Relaxed structures: In0.75Ga0.25As0.5625P0.4375/In0.25Al0.75As on InP(001)

Each layer is strained to the substrate's lattice, and an alloy is one quasirandom cell.

A superlattice of the two layers (Al17As39Ga6In25P9), relaxed in r2SCAN:
96
Lattice="8.3226 0 0 0 8.3226 0 0 0 34.5935" pbc="T T T"
In 4.21 0.02 0.725
In 8.285 0.037 0.793
In 0.001 4.125 0.774
Ga 4.189 4.128 0.755
As 2.211 4.047 2.229
As 6.136 4.149 2.212
P 6.215 0.011 2.25
As 2.122 0.107 2.293
In 6.15 2.042 3.746
In 2.151 6.224 3.714
In 6.172 6.281 3.712
Ga 2.198 2.086 3.757
As 0.101 2.076 5.054
As 8.319 6.253 5.161
P 4.081 2.066 5.267
As 4.164 6.256 5.374
Ga 4.179 4.087 6.614
In 8.284 4.13 6.633
In 0.02 0.038 6.681
Ga 4.139 0.074 6.664
P 2.2 0.035 8.043
P 6.121 0.041 8.01
As 2.177 4.138 8.027
P 6.122 4.12 7.992
In 6.16 6.233 9.443
In 6.181 2.091 9.533
In 2.144 6.284 9.499
In 2.133 2.051 9.586
P 8.307 2.058 10.941
As 8.31 6.267 10.961
P 4.172 2.147 11.099
As 4.159 6.166 11.134
In 0.034 4.1 12.442
In 8.3 0.065 12.515
Ga 4.147 4.087 12.455
In 4.187 0.056 12.558
As 6.142 4.134 13.845
P 6.252 0.023 14.006
As 2.199 4.044 13.961
As 2.077 0.115 14.102
In 6.201 6.233 15.39
Ga 2.166 2.12 15.524
In 6.176 2.089 15.461
In 2.125 6.2 15.47
As 0.078 2.204 16.853
As 8.291 6.122 16.931
P 4.097 2.086 16.973
As 4.197 6.246 17.061
In 8.295 0.024 18.305
Al 4.175 0.07 18.311
Al 4.181 4.1 18.312
Al 8.296 4.139 18.342
As 2.084 4.15 19.604
As 2.175 0.012 19.687
As 6.23 4.121 19.749
As 6.137 0.036 19.816
Al 6.217 6.23 21.113
In 2.09 2.103 21.215
Al 6.227 2.092 21.202
In 2.103 6.221 21.185
As 4.29 6.233 22.629
As 8.196 6.242 22.586
As 4.262 2.088 22.684
As 8.219 2.081 22.66
Al 4.209 4.18 23.983
Al 8.267 4.185 23.971
Al 4.211 8.302 23.986
Al 8.272 8.299 23.973
As 2.083 4.262 25.241
As 2.078 8.222 25.259
As 6.232 4.164 25.385
As 6.245 8.32 25.402
In 2.099 2.089 26.73
Al 6.231 2.092 26.739
Al 2.096 6.231 26.72
Al 6.232 6.231 26.736
As 8.315 6.157 28.047
As 8.215 2.165 28.148
As 4.176 6.244 28.118
As 4.277 2.076 28.219
Al 4.21 4.185 29.519
Al 8.273 4.188 29.518
Al 4.215 8.296 29.535
In 8.257 8.293 29.575
As 2.079 4.171 30.755
As 2.194 8.313 30.883
As 6.243 4.195 30.969
As 6.112 8.293 31.112
In 2.114 2.12 32.364
Al 6.215 2.123 32.367
In 2.112 6.202 32.395
Al 6.216 6.2 32.453
As 8.226 2.077 33.756
As 8.248 6.245 33.836
As 4.266 2.193 33.851
As 4.241 6.12 33.917
